Relaxed crystal structures

Ba3Lu2O5Cl2 (I4/mmm), relaxed in HSE06+D3:
{"group": "I4/mmm", "cell": {"a": 4.318, "c": 24.354}, "sites": [["Ba", "2a", 0, 0, 0], ["Ba", "4e", 0, 0, 0.162], ["Lu", "4e", 0, 0, 0.4151], ["O", "2b", 0, 0, 0.5], ["O", "8g", 0, 0.5, 0.0958], ["Cl", "4e", 0, 0, 0.2944]]}

Ba3Hf2O7 (I4/mmm), relaxed in HSE06+D3:
{"group": "I4/mmm", "cell": {"a": 4.139, "c": 21.548}, "sites": [["Ba", "2a", 0, 0, 0], ["Ba", "4e", 0, 0, 0.1865], ["Hf", "4e", 0, 0, 0.4028], ["O", "2b", 0, 0, 0.5], ["O", "8g", 0, 0.5, 0.096], ["O", "4e", 0, 0, 0.3068]]}

Pb3Hf2O7 (I4/mmm), relaxed in HSE06+D3:
{"group": "I4/mmm", "cell": {"a": 4.098, "c": 20.818}, "sites": [["Pb", "2a", 0, 0, 0], ["Pb", "4e", 0, 0, 0.1895], ["Hf", "4e", 0, 0, 0.4013], ["O", "2b", 0, 0, 0.5], ["O", "8g", 0, 0.5, 0.0969], ["O", "4e", 0, 0, 0.3006]]}

Sr3Hf2O7 (I4/mmm), relaxed in HSE06+D3:
{"group": "I4/mmm", "cell": {"a": 4.078, "c": 20.695}, "sites": [["Sr", "2a", 0, 0, 0], ["Sr", "4e", 0, 0, 0.1865], ["Hf", "4e", 0, 0, 0.4001], ["O", "2b", 0, 0, 0.5], ["O", "8g", 0, 0.5, 0.0979], ["O", "4e", 0, 0, 0.3007]]}

Ba3Lu2Au2O5 (I4/mmm), relaxed in HSE06+D3:
{"group": "I4/mmm", "cell": {"a": 4.306, "c": 25.149}, "sites": [["Ba", "2a", 0, 0, 0], ["Ba", "4e", 0, 0, 0.1553], ["Lu", "4e", 0, 0, 0.4179], ["O", "2b", 0, 0, 0.5], ["O", "8g", 0, 0.5, 0.0921], ["Au", "4e", 0, 0, 0.2849]]}

Ba3Hf2O7 (Cmmm), relaxed in HSE06+D3:
{"group": "Cmmm", "cell": {"a": 4.157, "b": 21.972, "c": 4.067}, "sites": [["Ba", "2a", 0, 0, 0], ["Ba", "4i", 0, 0.1833, 0], ["Hf", "4j", 0, 0.4036, 0.5], ["O", "2c", 0.5, 0, 0.5], ["O", "4j", 0, 0.0948, 0.5], ["O", "4i", 0, 0.4044, 0], ["O", "4j", 0, 0.3107, 0.5]]}

Ba3Hf2O7 (I4/mmm), relaxed in HSE06+D3:
{"group": "I4/mmm", "cell": {"a": 4.175, "c": 22.35}, "sites": [["Ba", "2a", 0, 0, 0], ["Ba", "4e", 0, 0, 0.1956], ["Hf", "4e", 0, 0, 0.4114], ["O", "2b", 0, 0, 0.5], ["O", "8g", 0, 0.5, 0.0881], ["O", "4d", 0, 0.5, 0.25]]}
